Relaxed structures: Fm-3m CaSe(100) on Pm-3m RbGeI3(100)

4 cells of CaSe(100) on 2 of RbGeI3(100), with [001] along [001]; the film is strained by −1.6% and −1.6% in the plane and +0.7% along its normal. The learned potential PET-MAD placed the film on the substrate, for up to three pairs of terminations. DFT then relaxed up to 6 Å on each side of the interface, with the rest of the substrate held and the rest of the film rigid, and the same atoms of each slab alone.

The interface (28 Ca, 8 Ge, 24 I, 8 Rb and 28 Se atoms), relaxed in r2SCAN+rVV10:
96
Lattice="0 5.8259 0 -11.6519 0 0 0 0 57.6" pbc="T T F"
I -3.675 0.191 6.666
Ge -2.766 2.737 6.852
I -0.131 2.449 7.277
I -3.428 3.052 9.541
I -8.545 2.946 9.636
Rb -11.451 5.503 9.812
Rb -5.93 0.075 9.984
I -8.739 0 12.569
I -2.913 0 12.569
Ge -8.739 2.913 12.569
I -5.826 2.913 12.569
Ge -2.913 2.913 12.569
I 0 2.913 12.569
Rb -5.826 0 15.482
Rb 0 0 15.482
I -8.739 2.913 15.482
I -2.913 2.913 15.482
I -8.739 0 18.395
I -2.913 0 18.395
Ge -8.739 2.913 18.395
I -5.826 2.913 18.395
Ge -2.913 2.913 18.395
I 0 2.913 18.395
Rb -5.826 0 21.308
Rb 0 0 21.308
I -8.739 2.913 21.308
I -2.913 2.913 21.308
I -8.739 0 24.221
I -2.913 0 24.221
Ge -8.739 2.913 24.221
I -5.826 2.913 24.221
Ge -2.913 2.913 24.221
I 0 2.913 24.221
Rb -0.012 0.001 26.688
Rb -5.817 0.012 26.889
I -8.948 2.914 27.155
I -2.781 2.911 27.185
I -5.815 2.924 29.844
I -8.816 0.005 29.918
Ge -8.495 2.924 30.208
Se -8.594 2.925 32.922
Se -11.519 0.012 33.05
Ca -5.614 2.925 33.039
Se -2.743 2.925 33.03
Ca -8.584 0.011 33.067
Se -5.677 0.012 33.073
Ca -2.779 0.012 33.134
Ca -11.558 2.925 33.144
Ca -11.505 0.012 36.003
Se -8.594 0.012 36.014
Ca -5.675 0.012 35.996
Se -11.481 2.925 36.035
Ca -8.572 2.925 36.045
Se -5.686 2.925 36.023
Ca -2.77 2.925 36.006
Se -2.761 0.012 36.05
Se -11.5 0.012 38.991
Ca -8.587 0.012 38.991
Se -5.674 0.012 38.991
Ca -2.761 0.012 38.991
Ca -11.5 2.925 38.991
Se -8.587 2.925 38.991
Ca -5.674 2.925 38.991
Se -2.761 2.925 38.991
Ca -11.5 0.012 41.973
Se -8.587 0.012 41.973
Ca -5.674 0.012 41.973
Se -2.761 0.012 41.973
Se -11.5 2.925 41.973
Ca -8.587 2.925 41.973
Se -5.674 2.925 41.973
Ca -2.761 2.925 41.973
Se -11.5 0.012 44.955
Ca -8.587 0.012 44.955
Se -5.674 0.012 44.955
Ca -2.761 0.012 44.955
Ca -11.5 2.925 44.955
Se -8.587 2.925 44.955
Ca -5.674 2.925 44.955
Se -2.761 2.925 44.955
Ca -11.495 0.016 47.946
Se -8.585 0.015 47.908
Ca -5.669 0.016 47.946
Se -2.759 0.015 47.908
Se -11.498 2.928 47.908
Ca -8.582 2.929 47.946
Se -5.672 2.928 47.908
Ca -2.756 2.929 47.946
Ca -8.584 0.016 50.818
Ca -2.758 0.016 50.818
Ca -11.497 2.929 50.818
Ca -5.671 2.929 50.818
Se -11.497 0.016 50.938
Se -5.671 0.016 50.938
Se -8.584 2.929 50.938
Se -2.758 2.929 50.938

The strained slab of Fm-3m CaSe(100) alone (28 Ca and 28 Se atoms), relaxed in r2SCAN+rVV10:
56
Lattice="0 5.8259 0 -11.6519 0 0 0 0 32" pbc="T T F"
Se -11.505 0.013 7.038
Se -5.68 0.013 7.039
Se -8.593 2.925 7.039
Se -2.765 2.927 7.04
Ca -8.592 0.012 7.157
Ca -2.766 0.013 7.158
Ca -11.505 2.926 7.158
Ca -5.68 2.925 7.156
Ca -11.505 0.011 10.022
Ca -5.681 0.011 10.022
Ca -8.592 2.924 10.024
Ca -2.767 2.924 10.024
Se -8.593 0.012 10.066
Se -2.768 0.012 10.065
Se -11.506 2.925 10.065
Se -5.681 2.925 10.065
Se -11.507 0.011 13.015
Ca -8.594 0.011 13.015
Se -5.681 0.011 13.015
Ca -2.768 0.011 13.015
Ca -11.507 2.924 13.015
Se -8.594 2.924 13.015
Ca -5.681 2.924 13.015
Se -2.768 2.924 13.015
Ca -11.507 0.011 15.997
Se -8.594 0.011 15.997
Ca -5.681 0.011 15.997
Se -2.768 0.011 15.997
Se -11.507 2.924 15.997
Ca -8.594 2.924 15.997
Se -5.681 2.924 15.997
Ca -2.768 2.924 15.997
Se -11.507 0.011 18.98
Ca -8.594 0.011 18.98
Se -5.681 0.011 18.98
Ca -2.768 0.011 18.98
Ca -11.507 2.924 18.98
Se -8.594 2.924 18.98
Ca -5.681 2.924 18.98
Se -2.768 2.924 18.98
Se -8.592 0.013 21.932
Se -2.766 0.013 21.932
Se -11.505 2.926 21.932
Se -5.679 2.926 21.932
Ca -11.502 0.014 21.97
Ca -5.676 0.014 21.97
Ca -8.589 2.927 21.97
Ca -2.763 2.927 21.97
Ca -8.591 0.014 24.842
Ca -2.765 0.014 24.842
Ca -11.504 2.927 24.842
Ca -5.678 2.927 24.842
Se -11.504 0.014 24.962
Se -5.678 0.014 24.962
Se -8.591 2.927 24.962
Se -2.765 2.927 24.962
